Relaxed crystal structures

KPdAlBr6 (P21/m), relaxed in r2SCAN+rVV10:
{"group": "P2_1/m", "cell": {"a": 10.766, "b": 7.141, "c": 10.046, "beta": 127.57}, "sites": [["Pd", "2a", 0, 0, 0], ["Br", "2e", 0.1833, 0.25, 0.1791], ["Br", "2e", 0.8051, 0.25, 0.8367], ["Br", "4f", 0.1115, 0.5058, 0.7467], ["Br", "2e", 0.4849, 0.25, 1.0855], ["Br", "2e", 0.3378, 0.25, 0.6296], ["Al", "2e", 0.2709, 0.25, 0.8089], ["K", "2e", 0.2047, 0.75, 0.5266]]}

KPdAlBr6 (P21/m), relaxed in r2SCAN+rVV10:
{"group": "P2_1/m", "cell": {"a": 8.914, "b": 7.223, "c": 9.662, "beta": 112.99}, "sites": [["Pd", "2e", -0.0044, 0.25, 0.0058], ["Br", "4f", 0.1925, 0.4976, 0.1244], ["Br", "4f", 0.1368, 0.5059, 0.7063], ["Br", "2e", 0.5074, 0.25, 0.9709], ["Br", "2e", 0.3958, 0.25, 0.5437], ["Al", "2e", 0.3037, 0.25, 0.7408], ["K", "2e", 0.2116, 0.75, 0.444]]}

KPdAlBr6 (P-1), relaxed in r2SCAN+rVV10:
{"group": "P-1", "cell": {"a": 7.131, "b": 9.317, "c": 9.819, "alpha": 69.59, "beta": 77.74, "gamma": 83.95}, "sites": [["K", "2i", 0.2136, 0.8055, 0.6901], ["Pd", "1a", 0, 0, 0], ["Pd", "1d", 0.5, 0, 0], ["Al", "2i", 0.2644, 0.2838, 0.5314], ["Br", "2i", 0.0072, 0.8589, 0.3985], ["Br", "2i", 0.2088, 0.4772, 0.6294], ["Br", "2i", 0.2175, 0.1711, 0.0277], ["Br", "2i", 0.2655, 0.8072, 0.0358], ["Br", "2i", 0.3532, 0.3673, 0.2764], ["Br", "2i", 0.4953, 0.1103, 0.6374]]}

KPdAlCl6 (P-1), relaxed in r2SCAN+rVV10:
{"group": "P-1", "cell": {"a": 6.719, "b": 8.752, "c": 9.507, "alpha": 68.26, "beta": 76.72, "gamma": 86.35}, "sites": [["K", "2i", 0.1977, 0.7917, 0.6947], ["Pd", "1a", 0, 0, 0], ["Pd", "1d", 0.5, 0, 0], ["Al", "2i", 0.256, 0.2811, 0.5304], ["Cl", "2i", 0.019, 0.8672, 0.393], ["Cl", "2i", 0.21, 0.4753, 0.6172], ["Cl", "2i", 0.229, 0.176, 0.0174], ["Cl", "2i", 0.2538, 0.8054, 0.0357], ["Cl", "2i", 0.3494, 0.3611, 0.282], ["Cl", "2i", 0.4783, 0.1132, 0.6321]]}

KPdAlCl6 (P21/m), relaxed in r2SCAN:
{"group": "P2_1/m", "cell": {"a": 8.97, "b": 6.795, "c": 9.925, "beta": 103.06}, "sites": [["K", "2e", 0.1838, 0.25, 0.6434], ["Pd", "2a", 0, 0, 0], ["Al", "2e", 0.7359, 0.25, 0.5588], ["Cl", "2e", 0.1707, 0.25, 0.9779], ["Cl", "2e", 0.5242, 0.25, 0.6214], ["Cl", "2e", 0.7083, 0.25, 0.3383], ["Cl", "2e", 0.821, 0.25, 0.9842], ["Cl", "4f", 0.1259, 0.0011, 0.3599]]}

KPdAlCl6 (P21/m), relaxed in r2SCAN+rVV10:
{"group": "P2_1/m", "cell": {"a": 8.392, "b": 6.821, "c": 9.171, "beta": 114.16}, "sites": [["K", "2e", 0.2263, 0.25, 0.4594], ["Pd", "2e", 0.0034, 0.25, 0.9947], ["Al", "2e", 0.6982, 0.25, 0.2506], ["Cl", "2e", 0.4952, 0.25, 0.0216], ["Cl", "2e", 0.6062, 0.25, 0.4417], ["Cl", "4f", 0.1337, 0.0012, 0.7082], ["Cl", "4f", 0.1938, 0.5011, 0.1311]]}

K10Pd2S7 (P-1), relaxed in r2SCAN+rVV10:
{"group": "P-1", "cell": {"a": 8.939, "b": 9.871, "c": 7.202, "alpha": 70.28, "beta": 64.9, "gamma": 70.86}, "sites": [["Pd", "1a", 0, 0, 0], ["Pd", "1b", 0, 0, 0.5], ["S", "2i", 0.1995, 0.9364, 0.1764], ["S", "2i", 0.1953, 0.9766, 0.66], ["S", "1c", 0, 0.5, 0], ["S", "2i", 0.359, 0.4067, 0.3628], ["K", "2i", 0.5424, -0.109, 0.7583], ["K", "2i", 0.7284, 0.3625, 0.9992], ["K", "2i", 0.669, 0.3282, 0.4845], ["K", "2i", 0.2284, 0.2421, 0.8278], ["K", "2i", 0.0331, 0.3302, 0.4362]]}

K4PdP2Br2 (Cmcm), relaxed in r2SCAN+rVV10:
{"group": "Cmcm", "cell": {"a": 14.312, "b": 12.481, "c": 5.767}, "sites": [["K", "4c", 0, 0.2187, 0.25], ["K", "4c", 0, 0.6076, 0.25], ["K", "8g", 0.2184, 0.1127, 0.25], ["Pd", "4a", 0, 0, 0], ["P", "8g", 0.0762, 0.8717, 0.25], ["Br", "8g", 0.1484, 0.396, 0.25]]}

K4PdP2I2 (Cmcm), relaxed in r2SCAN+rVV10:
{"group": "Cmcm", "cell": {"a": 15.108, "b": 13.197, "c": 5.821}, "sites": [["K", "4c", 0, 0.2071, 0.25], ["K", "4c", 0, 0.6205, 0.25], ["K", "8g", 0.205, 0.1042, 0.25], ["Pd", "4a", 0, 0, 0], ["P", "8g", 0.0721, 0.8793, 0.25], ["I", "8g", 0.1524, 0.3861, 0.25]]}

K3PdP2I (P21/m), relaxed in r2SCAN+rVV10:
{"group": "P2_1/m", "cell": {"a": 10.723, "b": 5.826, "c": 7.433, "beta": 114.7}, "sites": [["Pd", "2a", 0, 0, 0], ["P", "2e", 0.1668, 0.25, 0.2406], ["P", "2e", 0.9599, 0.25, 0.226], ["K", "2e", 0.876, 0.25, 0.5823], ["K", "2e", 0.2357, 0.25, 0.8063], ["K", "2e", 0.6492, 0.25, 0.7939], ["I", "2e", 0.5539, 0.25, 0.2332]]}

K4PdP2Br2 (Ima2), relaxed in r2SCAN+rVV10:
{"group": "Ima2", "cell": {"a": 5.936, "b": 17.876, "c": 10.43}, "sites": [["K", "4b", 0.25, 0.0634, 0], ["K", "4b", 0.25, 0.0653, 0.3995], ["K", "4b", 0.25, 0.1571, 0.7005], ["K", "4b", 0.25, 0.731, 0.5166], ["Pd", "4a", 0, 0, 0.7027], ["P", "4b", 0.25, 0.5867, 0.0977], ["P", "4b", 0.25, 0.5877, 0.3061], ["Br", "4b", 0.25, 0.2477, 0.4454], ["Br", "4b", 0.25, 0.5822, 0.6998]]}

K4PdP2Cl2 (Ima2), relaxed in r2SCAN+rVV10:
{"group": "Ima2", "cell": {"a": 5.84, "b": 17.428, "c": 10.228}, "sites": [["K", "4b", 0.25, 0.0622, 0.008], ["K", "4b", 0.25, 0.0709, 0.3976], ["K", "4b", 0.25, 0.1639, 0.7128], ["K", "4b", 0.25, 0.7262, 0.5291], ["Pd", "4a", 0, 0, 0.7013], ["P", "4b", 0.25, 0.5892, 0.0942], ["P", "4b", 0.25, 0.5907, 0.3067], ["Cl", "4b", 0.25, 0.2552, 0.4682], ["Cl", "4b", 0.25, 0.5774, 0.7002]]}

K3PdP2I (Cmcm), relaxed in r2SCAN+rVV10:
{"group": "Cmcm", "cell": {"a": 6.207, "b": 22.303, "c": 6.037}, "sites": [["Pd", "4a", 0, 0, 0], ["P", "8g", 0.1738, 0.0688, 0.25], ["K", "4c", 0, 0.8614, 0.25], ["K", "4c", 0, 0.4529, 0.25], ["K", "4c", 0, 0.6783, 0.25], ["I", "4c", 0, 0.2677, 0.25]]}

K3PdP2I (Cmmm), relaxed in r2SCAN+rVV10:
{"group": "Cmmm", "cell": {"a": 23.166, "b": 5.796, "c": 6.224}, "sites": [["Pd", "4e", 0.25, 0.25, 0], ["P", "8o", 0.3187, 0, 0.1731], ["K", "4g", 0.104, 0, 0], ["K", "4h", 0.206, 0, 0.5], ["K", "4h", 0.4239, 0, 0.5], ["I", "2b", 0.5, 0, 0], ["I", "2d", 0, 0, 0.5]]}
